Relaxed structures: I4/mcm Ta5Si3(211) on Fd-3m C(100)

1 cell of Ta5Si3(211) on 12 of C(100), with [1-1-1] along [011]; the film is strained by +1.3% and +0.1% in the plane and −0.4% along its normal. The learned potential PET-MAD placed the film on the substrate, for up to three pairs of terminations. DFT then relaxed up to 6 Å on each side of the interface, with the rest of the substrate held and the rest of the film rigid, and the same atoms of each slab alone.

The interface (192 C, 24 H, 24 Si and 40 Ta atoms), relaxed in r2SCAN+rVV10:
280
Lattice="-7.5494 0 0 -2.5165 -10.0658 0 0 0 40.96" pbc="T T F"
H -7.795 -8.806 6.649
H -5.279 -8.806 6.649
H -2.762 -8.806 6.649
H -7.795 -6.29 6.649
H -5.279 -6.29 6.649
H -2.762 -6.29 6.649
H -7.795 -3.773 6.649
H -5.279 -3.773 6.649
H -2.762 -3.773 6.649
H -7.795 -1.257 6.649
H -5.279 -1.257 6.649
H -2.762 -1.257 6.649
H -8.911 -8.81 7.415
H -6.395 -8.81 7.415
H -3.878 -8.81 7.415
H -8.911 -6.294 7.415
H -6.395 -6.294 7.415
H -3.878 -6.294 7.415
H -6.395 -3.777 7.415
H -3.878 -3.777 7.415
H -1.362 -3.777 7.415
H -6.395 -1.261 7.415
H -3.878 -1.261 7.415
H -1.362 -1.261 7.415
C -7.401 -8.807 7.667
C -4.884 -8.807 7.667
C -2.368 -8.807 7.667
C -7.401 -6.29 7.667
C -4.884 -6.29 7.667
C -2.368 -6.29 7.667
C -7.401 -3.774 7.667
C -4.884 -3.774 7.667
C -2.368 -3.774 7.667
C -7.401 -1.257 7.667
C -4.884 -1.257 7.667
C -2.368 -1.257 7.667
C -7.554 -7.549 8.501
C -5.038 -7.549 8.501
C -2.522 -7.549 8.501
C -7.554 -5.032 8.501
C -5.038 -5.032 8.501
C -2.522 -5.032 8.501
C -7.554 -2.516 8.501
C -5.038 -2.516 8.501
C -2.522 -2.516 8.501
C -5.038 0.001 8.501
C -2.522 0.001 8.501
C -0.005 0.001 8.501
C -8.809 -7.549 9.4
C -6.293 -7.549 9.4
C -3.776 -7.549 9.4
C -6.293 -5.032 9.4
C -3.776 -5.032 9.4
C -1.26 -5.032 9.4
C -6.293 -2.516 9.4
C -3.776 -2.516 9.4
C -1.26 -2.516 9.4
C -6.293 0 9.4
C -3.776 0 9.4
C -1.26 0 9.4
C -8.807 -8.808 10.284
C -6.291 -8.808 10.284
C -3.774 -8.808 10.284
C -8.807 -6.291 10.284
C -6.291 -6.291 10.284
C -3.774 -6.291 10.284
C -6.291 -3.775 10.284
C -3.774 -3.775 10.284
C -1.258 -3.775 10.284
C -6.291 -1.258 10.284
C -3.774 -1.258 10.284
C -1.258 -1.258 10.284
C -7.549 -8.808 11.172
C -5.033 -8.808 11.172
C -2.517 -8.808 11.172
C -7.549 -6.292 11.172
C -5.033 -6.292 11.172
C -2.517 -6.292 11.172
C -7.55 -3.775 11.172
C -5.033 -3.775 11.172
C -2.517 -3.775 11.172
C -7.55 -1.259 11.172
C -5.033 -1.259 11.172
C -2.517 -1.259 11.172
C -7.549 -7.549 12.058
C -5.033 -7.549 12.058
C -2.517 -7.549 12.058
C -7.549 -5.033 12.058
C -5.033 -5.033 12.058
C -2.517 -5.033 12.058
C -7.549 -2.517 12.058
C -5.033 -2.517 12.058
C -2.517 -2.517 12.058
C -5.033 0 12.058
C -2.517 0 12.058
C 0 0 12.058
C -8.808 -7.549 12.947
C -6.291 -7.549 12.947
C -3.775 -7.549 12.947
C -6.291 -5.033 12.947
C -3.775 -5.033 12.947
C -1.258 -5.033 12.947
C -6.291 -2.517 12.947
C -3.775 -2.517 12.947
C -1.258 -2.517 12.947
C -6.291 0 12.947
C -3.775 0 12.947
C -1.258 0 12.947
C -8.808 -8.808 13.837
C -6.291 -8.808 13.837
C -3.775 -8.808 13.837
C -8.808 -6.291 13.837
C -6.291 -6.291 13.837
C -3.775 -6.291 13.837
C -6.291 -3.775 13.837
C -3.775 -3.775 13.837
C -1.258 -3.775 13.837
C -6.291 -1.258 13.837
C -3.775 -1.258 13.837
C -1.258 -1.258 13.837
C -7.549 -8.808 14.727
C -5.033 -8.808 14.727
C -2.517 -8.808 14.727
C -7.549 -6.291 14.727
C -5.033 -6.291 14.727
C -2.517 -6.291 14.727
C -7.549 -3.775 14.727
C -5.033 -3.775 14.727
C -2.517 -3.775 14.727
C -7.549 -1.258 14.727
C -5.033 -1.258 14.727
C -2.517 -1.258 14.727
C -7.549 -7.549 15.616
C -5.033 -7.549 15.616
C -2.517 -7.549 15.616
C -7.549 -5.033 15.616
C -5.033 -5.033 15.616
C -2.517 -5.033 15.616
C -7.549 -2.517 15.616
C -5.033 -2.517 15.616
C -2.517 -2.517 15.616
C -5.033 0 15.616
C -2.517 0 15.616
C 0 0 15.616
C -8.808 -7.549 16.506
C -6.291 -7.549 16.506
C -3.775 -7.549 16.506
C -6.291 -5.033 16.506
C -3.775 -5.033 16.506
C -1.258 -5.033 16.506
C -6.291 -2.517 16.506
C -3.775 -2.517 16.506
C -1.258 -2.517 16.506
C -6.291 0 16.506
C -3.775 0 16.506
C -1.258 0 16.506
C -8.805 -8.809 17.427
C -6.297 -8.809 17.391
C -3.773 -8.808 17.393
C -8.805 -6.304 17.406
C -6.295 -6.29 17.384
C -3.772 -6.282 17.397
C -6.298 -3.767 17.393
C -3.773 -3.78 17.388
C -1.254 -3.79 17.392
C -3.773 -1.262 17.392
C -1.256 -1.252 17.381
C -6.293 -1.241 17.404
C -5.038 -8.802 18.248
C -7.532 -8.813 18.329
C -2.533 -8.812 18.328
C -7.538 -6.309 18.292
C -5.047 -6.264 18.259
C -2.51 -6.307 18.312
C -7.553 -3.779 18.294
C -5.04 -3.755 18.268
C -2.508 -3.813 18.273
C -2.507 -1.268 18.256
C -7.56 -1.229 18.287
C -5.027 -1.25 18.302
C -5.038 -7.523 19.093
C -2.488 -2.569 19.108
C -7.58 -2.459 19.147
C -2.523 0 19.116
C -7.528 -7.551 19.219
C -2.549 -7.555 19.226
C -7.533 -5.085 19.181
C -2.506 -5.067 19.207
C -5.053 -4.975 19.15
C -5.033 -2.508 19.165
C -4.997 -0.008 19.239
C -0.028 -0.004 19.241
C -3.826 -5.047 20.049
C -3.712 -2.539 19.998
C -6.202 -10.06 20.122
C -8.807 -7.551 20.121
C -6.2 -7.523 20.085
C -3.88 -7.52 20.065
C -8.741 -5.078 20.128
C -6.296 -5.019 20.108
C -6.355 -2.493 20.065
C -1.268 -2.511 20.059
C -6.275 -0.022 20.121
C -1.359 -0.013 20.109
C -3.688 -3.815 20.821
C -4.198 -8.784 20.878
C -4.177 -6.255 20.947
C -6.707 -3.753 20.934
C -8.409 -3.747 20.898
C -3.327 -1.287 20.896
C -1.747 -1.289 20.928
C -8.79 -8.854 20.988
C -5.845 -8.765 20.951
C -8.825 -6.312 21.024
C -5.898 -6.245 20.961
C -6.269 -1.285 20.96
Ta -4.938 -2.692 21.987
Si -2.631 -8.624 22.148
Si -2.399 -3.77 22.134
Ta -7.483 -7.429 22.319
Ta -2.741 -6.235 22.806
Ta -5.859 -0.315 22.824
Ta -4.868 -8.355 23.124
Ta -7.683 -2.741 23.096
Ta -2.911 -1.315 23.214
Ta -5.526 -5.256 23.345
Si -0.677 -0.218 23.732
Si -8.156 -5.431 23.989
Ta -2.904 -3.99 24.54
Si -6.866 -9.424 24.626
Ta -9.303 -8.194 24.633
Si -5.344 -2.797 24.572
Si -3.952 -6.68 25.102
Ta -6.489 -6.841 25.296
Si -1.47 -1.888 25.354
Ta -6.617 -0.784 25.75
Ta -4.527 -9.406 25.81
Ta -7.456 -3.88 25.926
Ta -3.862 -1.532 26.416
Ta -1.752 -6.096 26.549
Ta -4.75 -4.627 26.642
Ta -7.348 -8.563 27.029
Si -2.313 -3.565 27.038
Si -2.429 -8.892 27.302
Ta -4.55 -7.342 27.797
Si -6.938 -6.123 27.844
Si -6.099 -2.717 27.862
Ta -0.935 -1.492 27.903
Si -5.579 -10.013 28.406
Si -3.172 -5.272 28.683
Ta -5.688 -0.24 28.682
Ta -8.32 -4.216 29.059
Ta -3.726 -2.711 29.082
Ta -9.165 -7.342 29.287
Ta -5.585 -4.903 29.723
Ta -3.443 -9.543 29.928
Ta -6.429 -8.042 29.97
Si -4.037 -6.966 30.316
Ta -6.569 -1.951 30.357
Si -1.64 -2.273 30.674
Ta -3.739 -0.695 31.137
Si -8.628 -9.564 31.192
Si -7.822 -6.196 31.242
Ta -2.658 -4.876 31.237
Si -4.766 -3.316 31.69
Si -4.854 -8.728 31.941
Ta -7.403 -3.752 32.005
Ta -2.452 -7.582 32.296
Ta -5.39 -6.133 32.42
Ta -0.785 -0.71 32.627
Ta -7.194 -8.32 33.042
Ta -2.676 -2.898 33.29
Ta -5.59 -1.396 33.273
Ta -8.147 -5.517 33.757
Si -3.152 -0.297 33.812
Si -3.237 -5.519 33.938
Ta -5.49 -4.056 34.186
Si -9.387 -9.288 34.251
Ta -4.195 -8.107 34.264
Si -7.766 -2.786 34.385

The strained slab of I4/mcm Ta5Si3(211) alone (24 Si and 40 Ta atoms), relaxed in r2SCAN+rVV10:
64
Lattice="-7.5494 0 0 -2.5165 -10.0658 0 0 0 25.6" pbc="T T F"
Si -2.246 -3.362 6.532
Si -2.311 -8.456 6.564
Ta -4.793 -3.056 6.674
Ta -2.821 -5.967 7.221
Ta -7.558 -7.461 7.264
Ta -5.737 -0.5 7.441
Ta -4.752 -8.142 7.813
Ta -7.615 -2.744 7.863
Ta -3.037 -1.27 8.011
Si -0.663 -0.169 8.065
Ta -5.523 -5.139 8.172
Si -8.282 -5.431 8.638
Ta -2.884 -3.927 9.14
Si -6.871 -9.321 9.196
Ta -9.343 -8.181 9.237
Si -5.269 -2.711 9.17
Si -3.867 -6.565 9.711
Ta -6.483 -6.811 9.937
Si -1.444 -1.855 9.968
Ta -6.635 -0.754 10.316
Ta -4.497 -9.375 10.38
Ta -7.436 -3.881 10.569
Ta -3.856 -1.476 11.035
Ta -1.753 -6.086 11.252
Ta -4.723 -4.592 11.294
Ta -7.331 -8.548 11.647
Si -2.296 -3.528 11.659
Si -2.415 -8.862 11.931
Ta -4.536 -7.312 12.426
Si -6.924 -6.093 12.472
Si -6.085 -2.687 12.491
Ta -0.921 -1.462 12.532
Si -5.565 -9.983 13.034
Si -3.158 -5.242 13.312
Ta -5.674 -0.21 13.311
Ta -8.306 -4.186 13.688
Ta -3.713 -2.681 13.711
Ta -9.152 -7.311 13.916
Ta -5.572 -4.873 14.351
Ta -3.429 -9.513 14.557
Ta -6.415 -8.011 14.599
Si -4.023 -6.936 14.945
Ta -6.555 -1.921 14.985
Si -1.627 -2.243 15.302
Si -8.614 -9.533 15.821
Ta -3.725 -0.665 15.765
Si -7.808 -6.166 15.871
Ta -2.644 -4.845 15.866
Si -4.753 -3.286 16.319
Si -4.84 -8.698 16.57
Ta -7.389 -3.722 16.634
Ta -2.438 -7.551 16.924
Ta -5.376 -6.103 17.049
Ta -0.771 -0.68 17.256
Ta -7.18 -8.29 17.671
Ta -2.663 -2.868 17.919
Ta -5.576 -1.366 17.901
Ta -8.134 -5.487 18.386
Si -3.138 -0.267 18.44
Si -3.223 -5.489 18.567
Ta -5.476 -4.025 18.814
Si -9.374 -9.258 18.88
Ta -4.181 -8.077 18.893
Si -7.752 -2.756 19.013

The interface (192 C, 24 H, 24 Si and 40 Ta atoms), relaxed in r2SCAN+rVV10:
280
Lattice="-7.5494 0 0 -2.5165 -10.0658 0 0 0 43.2" pbc="T T F"
H -7.795 -8.806 7.555
H -5.279 -8.806 7.555
H -2.762 -8.806 7.555
H -7.795 -6.29 7.555
H -5.279 -6.29 7.555
H -2.762 -6.29 7.555
H -7.795 -3.773 7.555
H -5.279 -3.773 7.555
H -2.762 -3.773 7.555
H -7.795 -1.257 7.555
H -5.279 -1.257 7.555
H -2.762 -1.257 7.555
H -8.911 -8.81 8.32
H -6.395 -8.81 8.32
H -3.878 -8.81 8.32
H -8.911 -6.294 8.32
H -6.395 -6.294 8.32
H -3.878 -6.294 8.32
H -6.395 -3.777 8.32
H -3.878 -3.777 8.32
H -1.362 -3.777 8.32
H -6.395 -1.261 8.32
H -3.878 -1.261 8.32
H -1.362 -1.261 8.32
C -7.401 -8.807 8.572
C -4.884 -8.807 8.572
C -2.368 -8.807 8.572
C -7.401 -6.29 8.572
C -4.884 -6.29 8.572
C -2.368 -6.29 8.572
C -7.401 -3.774 8.572
C -4.884 -3.774 8.572
C -2.368 -3.774 8.572
C -7.401 -1.257 8.572
C -4.884 -1.257 8.572
C -2.368 -1.257 8.572
C -7.554 -7.549 9.407
C -5.038 -7.549 9.407
C -2.522 -7.549 9.407
C -7.554 -5.032 9.407
C -5.038 -5.032 9.407
C -2.522 -5.032 9.407
C -7.554 -2.516 9.407
C -5.038 -2.516 9.407
C -2.522 -2.516 9.407
C -5.038 0.001 9.407
C -2.522 0.001 9.407
C -0.005 0.001 9.407
C -8.809 -7.549 10.306
C -6.293 -7.549 10.306
C -3.776 -7.549 10.306
C -6.293 -5.032 10.306
C -3.776 -5.032 10.306
C -1.26 -5.032 10.306
C -6.293 -2.516 10.306
C -3.776 -2.516 10.306
C -1.26 -2.516 10.306
C -6.293 0 10.306
C -3.776 0 10.306
C -1.26 0 10.306
C -8.807 -8.808 11.19
C -6.291 -8.808 11.19
C -3.774 -8.808 11.19
C -8.807 -6.291 11.19
C -6.291 -6.291 11.19
C -3.774 -6.291 11.19
C -6.291 -3.775 11.19
C -3.774 -3.775 11.19
C -1.258 -3.775 11.19
C -6.291 -1.258 11.19
C -3.774 -1.258 11.19
C -1.258 -1.258 11.19
C -7.549 -8.808 12.078
C -5.033 -8.808 12.078
C -2.517 -8.808 12.078
C -7.549 -6.292 12.078
C -5.033 -6.292 12.078
C -2.517 -6.292 12.078
C -7.55 -3.775 12.078
C -5.033 -3.775 12.078
C -2.517 -3.775 12.078
C -7.55 -1.259 12.078
C -5.033 -1.259 12.078
C -2.517 -1.259 12.078
C -7.549 -7.549 12.963
C -5.033 -7.549 12.963
C -2.517 -7.549 12.963
C -7.549 -5.033 12.963
C -5.033 -5.033 12.963
C -2.517 -5.033 12.963
C -7.549 -2.517 12.963
C -5.033 -2.517 12.963
C -2.517 -2.517 12.963
C -5.033 0 12.963
C -2.517 0 12.963
C 0 0 12.963
C -8.808 -7.549 13.853
C -6.291 -7.549 13.853
C -3.775 -7.549 13.853
C -6.291 -5.033 13.853
C -3.775 -5.033 13.853
C -1.258 -5.033 13.853
C -6.291 -2.517 13.853
C -3.775 -2.517 13.853
C -1.258 -2.517 13.853
C -6.291 0 13.853
C -3.775 0 13.853
C -1.258 0 13.853
C -8.808 -8.808 14.743
C -6.291 -8.808 14.743
C -3.775 -8.808 14.743
C -8.808 -6.291 14.743
C -6.291 -6.291 14.743
C -3.775 -6.291 14.743
C -6.291 -3.775 14.743
C -3.775 -3.775 14.743
C -1.258 -3.775 14.743
C -6.291 -1.258 14.743
C -3.775 -1.258 14.743
C -1.258 -1.258 14.743
C -7.549 -8.808 15.633
C -5.033 -8.808 15.633
C -2.517 -8.808 15.633
C -7.549 -6.291 15.633
C -5.033 -6.291 15.633
C -2.517 -6.291 15.633
C -7.549 -3.775 15.633
C -5.033 -3.775 15.633
C -2.517 -3.775 15.633
C -7.549 -1.258 15.633
C -5.033 -1.258 15.633
C -2.517 -1.258 15.633
C -7.549 -7.549 16.522
C -5.033 -7.549 16.522
C -2.517 -7.549 16.522
C -7.549 -5.033 16.522
C -5.033 -5.033 16.522
C -2.517 -5.033 16.522
C -7.549 -2.517 16.522
C -5.033 -2.517 16.522
C -2.517 -2.517 16.522
C -5.033 0 16.522
C -2.517 0 16.522
C 0 0 16.522
C -8.808 -7.549 17.412
C -6.291 -7.549 17.412
C -3.775 -7.549 17.412
C -6.291 -5.033 17.412
C -3.775 -5.033 17.412
C -1.258 -5.033 17.412
C -6.291 -2.517 17.412
C -3.775 -2.517 17.412
C -1.258 -2.517 17.412
C -6.291 0 17.412
C -3.775 0 17.412
C -1.258 0 17.412
C -8.805 -8.828 18.322
C -6.293 -8.8 18.312
C -3.769 -8.815 18.299
C -8.808 -6.311 18.291
C -6.296 -6.286 18.301
C -3.777 -6.299 18.279
C -6.296 -3.766 18.317
C -3.785 -3.77 18.277
C -1.255 -3.771 18.274
C -6.286 -1.252 18.335
C -3.777 -1.249 18.296
C -1.251 -1.248 18.297
C -2.522 -6.331 19.148
C -2.52 -3.773 19.109
C -2.514 -1.236 19.148
C -7.548 -8.812 19.24
C -5.022 -8.788 19.177
C -2.517 -8.85 19.215
C -7.557 -6.301 19.204
C -5.028 -6.274 19.176
C -7.572 -3.763 19.206
C -5.028 -3.763 19.211
C -7.559 -1.259 19.239
C -5.014 -1.246 19.239
C -2.534 -5.051 19.932
C -5.031 -10.04 20.037
C -2.517 -2.509 19.959
C -7.553 -7.557 20.135
C -2.523 -7.624 20.068
C -5.016 -7.501 20.052
C -7.578 -5.034 20.071
C -5.009 -5.025 20.087
C -7.582 -2.505 20.135
C -5.014 -2.502 20.125
C -7.513 -10.061 20.179
C -0.008 -0.023 20.183
C -3.688 -5.031 20.907
C -1.371 -5.047 20.895
C -3.684 -2.51 20.943
C -3.856 -10.065 21.045
C -8.856 -7.571 21.031
C -3.772 -7.553 20.967
C -6.242 -7.549 20.985
C -6.309 -5.024 20.963
C -6.318 -2.506 21.047
C -1.353 -2.507 20.966
C -6.193 -10.046 21.053
C -6.246 -0.02 21.104
C -3.377 -3.787 21.711
C -1.677 -3.787 21.678
C -6.266 -6.306 21.798
C -3.385 -6.271 21.753
C -1.726 -6.287 21.804
C -6.26 -3.767 21.835
C -3.281 -1.275 21.785
C -1.793 -1.275 21.774
C -5.86 -8.772 21.903
C -4.165 -8.783 21.859
C -8.768 -8.804 21.962
C -6.239 -1.3 21.95
Ta -7.671 -4.994 22.918
Si -4.997 -6.223 23.07
Si -2.545 -8.705 23.245
Ta -4.837 -3.335 23.369
Si -2.243 -3.639 23.497
Ta -7.331 -7.785 23.665
Ta -5.806 -0.693 23.891
Ta -2.658 -6.241 23.991
Ta -4.823 -8.44 24.367
Ta -2.91 -1.415 24.522
Ta -7.579 -2.845 24.788
Si -0.621 -0.341 24.915
Ta -5.6 -5.185 25.201
Si -8.165 -5.702 25.444
Si -6.891 -9.595 25.862
Ta -9.279 -8.345 25.854
Ta -2.892 -4.121 25.926
Si -5.207 -2.729 25.903
Si -3.884 -6.856 26.446
Ta -6.46 -7.091 26.737
Si -1.494 -2.011 26.742
Ta -4.521 -9.525 27.104
Ta -6.637 -0.924 27.076
Ta -7.468 -4.055 27.383
Ta -3.861 -1.655 27.804
Ta -1.757 -6.293 27.96
Ta -4.697 -4.803 28.036
Ta -7.343 -8.77 28.398
Si -2.307 -3.734 28.399
Si -2.421 -9.066 28.683
Ta -4.543 -7.516 29.178
Si -6.93 -6.297 29.225
Si -6.091 -2.891 29.244
Ta -0.927 -1.666 29.284
Si -3.054 -0.121 29.787
Si -3.164 -5.446 30.065
Ta -5.68 -0.413 30.063
Ta -8.31 -4.386 30.422
Ta -3.716 -2.874 30.444
Ta -9.159 -7.518 30.668
Ta -5.569 -5.082 31.09
Ta -3.489 -9.695 31.341
Ta -6.388 -8.216 31.378
Si -4.013 -7.142 31.725
Ta -6.564 -2.122 31.723
Si -1.629 -2.437 32.032
Ta -3.699 -0.817 32.48
Si -8.671 -9.749 32.59
Si -7.816 -6.354 32.589
Ta -2.618 -5.035 32.572
Si -4.741 -3.495 33.029
Ta -7.391 -3.911 33.362
Si -4.817 -8.837 33.586
Ta -2.433 -7.709 33.725
Ta -5.41 -6.249 33.771
Ta -0.76 -0.875 33.948
Ta -7.259 -8.434 34.323
Ta -2.656 -3.017 34.608
Ta -5.577 -1.589 34.58
Ta -8.178 -5.684 35.098
Si -3.247 -0.474 35.133
Si -3.232 -5.602 35.195
Ta -5.477 -4.186 35.545
Si -7.743 -2.859 35.712

The strained slab of I4/mcm Ta5Si3(211) alone (24 Si and 40 Ta atoms), relaxed in r2SCAN+rVV10:
64
Lattice="-7.5494 0 0 -2.5165 -10.0658 0 0 0 26.88" pbc="T T F"
Si -5.293 -6.343 6.932
Ta -7.508 -4.972 7.092
Si -2.193 -3.593 7.44
Si -2.195 -8.664 7.52
Ta -4.781 -3.446 7.592
Ta -2.854 -6.148 8.013
Ta -7.421 -7.579 8.085
Ta -5.754 -0.725 8.35
Ta -4.677 -8.285 8.727
Ta -7.59 -2.92 8.887
Ta -3.025 -1.518 8.912
Si -0.65 -0.326 9.032
Ta -5.623 -5.244 9.284
Si -8.271 -5.685 9.607
Si -6.845 -9.517 10.081
Ta -2.862 -4.131 10.076
Si -5.224 -2.84 10.116
Ta -9.316 -8.368 10.186
Si -3.832 -6.731 10.633
Ta -6.444 -7.045 10.932
Si -1.453 -2.043 10.939
Ta -4.479 -9.543 11.33
Ta -6.624 -0.941 11.263
Ta -7.436 -4.098 11.56
Ta -3.84 -1.666 11.986
Ta -1.744 -6.302 12.217
Ta -4.698 -4.794 12.251
Ta -7.329 -8.768 12.606
Si -2.293 -3.733 12.607
Si -2.407 -9.065 12.891
Ta -4.528 -7.515 13.387
Si -6.916 -6.296 13.433
Si -6.077 -2.89 13.452
Ta -0.913 -1.665 13.492
Si -3.04 -0.12 13.995
Si -3.15 -5.445 14.273
Ta -5.666 -0.412 14.271
Ta -8.296 -4.385 14.63
Ta -3.701 -2.872 14.652
Ta -9.145 -7.517 14.876
Ta -5.555 -5.08 15.299
Ta -3.475 -9.694 15.549
Ta -6.374 -8.214 15.586
Si -3.999 -7.141 15.933
Ta -6.55 -2.121 15.931
Si -1.615 -2.435 16.241
Ta -3.684 -0.815 16.689
Si -8.657 -9.748 16.798
Si -7.801 -6.353 16.797
Ta -2.603 -5.034 16.78
Si -4.727 -3.494 17.238
Ta -7.377 -3.909 17.571
Si -4.803 -8.836 17.794
Ta -2.419 -7.707 17.934
Ta -5.395 -6.248 17.979
Ta -0.746 -0.874 18.156
Ta -7.245 -8.432 18.531
Ta -2.642 -3.016 18.817
Ta -5.562 -1.587 18.788
Ta -8.163 -5.683 19.306
Si -3.233 -0.473 19.342
Si -3.217 -5.601 19.403
Ta -5.463 -4.185 19.753
Si -7.729 -2.858 19.92

The strained slab of I4/mcm Ta5Si3(211) alone (24 Si and 40 Ta atoms), relaxed in r2SCAN+rVV10:
64
Lattice="-7.5494 0 0 -2.5165 -10.0658 0 0 0 25.6" pbc="T T F"
Si -1.993 -0.875 6.569
Ta -8.127 -5.719 6.68
Si -2.889 -4.495 6.708
Ta -6.752 -9.692 6.758
Si -9.03 -8.282 7.066
Si -6.622 -3.418 7.132
Ta -4.099 -8.205 7.204
Ta -4.172 -2.289 7.663
Ta -7.121 -0.831 7.68
Ta -5.071 -5.401 7.95
Ta -1.421 -2.992 8.316
Ta -6.879 -7.623 8.533
Ta -2.299 -6.194 8.668
Ta -4.886 -9.99 8.947
Si -7.448 -5.033 8.987
Si -5.017 -0.377 9.255
Ta -9.655 -8.886 9.737
Si -4.484 -7.575 9.759
Si -3.644 -4.207 9.79
Ta -6.029 -3.017 9.804
Si -0.588 -1.445 10.3
Si -8.257 -6.799 10.649
Ta -3.208 -1.73 10.593
Ta -5.869 -5.719 10.975
Ta -1.289 -4.233 11.043
Ta -6.707 -8.847 11.23
Ta -3.117 -6.438 11.696
Ta -3.969 -9.544 11.908
Ta -6.047 -0.982 11.883
Si -9.117 -8.488 12.284
Ta -4.087 -3.457 12.283
Si -6.715 -3.753 12.568
Si -5.352 -7.644 13.129
Ta -1.287 -2.203 13.063
Si -3.675 -0.985 13.11
Ta -7.737 -6.419 13.169
Si -2.315 -4.874 13.672
Ta -4.938 -5.183 13.923
Si -7.455 -0.132 13.924
Ta -7.553 -9.135 14.297
Ta -2.975 -7.639 14.341
Ta -5.901 -2.195 14.545
Ta -4.824 -9.826 15.004
Ta -7.776 -4.371 15.2
Ta -3.13 -2.892 15.254
Ta -5.797 -6.906 15.642
Si -0.771 -1.813 15.617
Si -8.412 -7.199 15.899
Ta -9.412 -9.781 16.43
Ta -2.933 -5.558 16.351
Si -5.389 -4.397 16.369
Si -4.517 -0.959 16.404
Si -4.001 -8.287 16.982
Ta -6.713 -8.599 17.411
Si -1.522 -3.495 17.456
Ta -6.694 -2.396 17.56
Ta -2.176 -0.915 17.695
Ta -7.5 -5.59 17.761
Ta -3.971 -3.183 18.148
Ta -4.7 -6.18 18.298
Ta -9.388 -7.793 18.39
Ta -4.999 -0.555 18.884
Si -2.356 -5.25 19.009
Si -7.541 -0.282 19.013
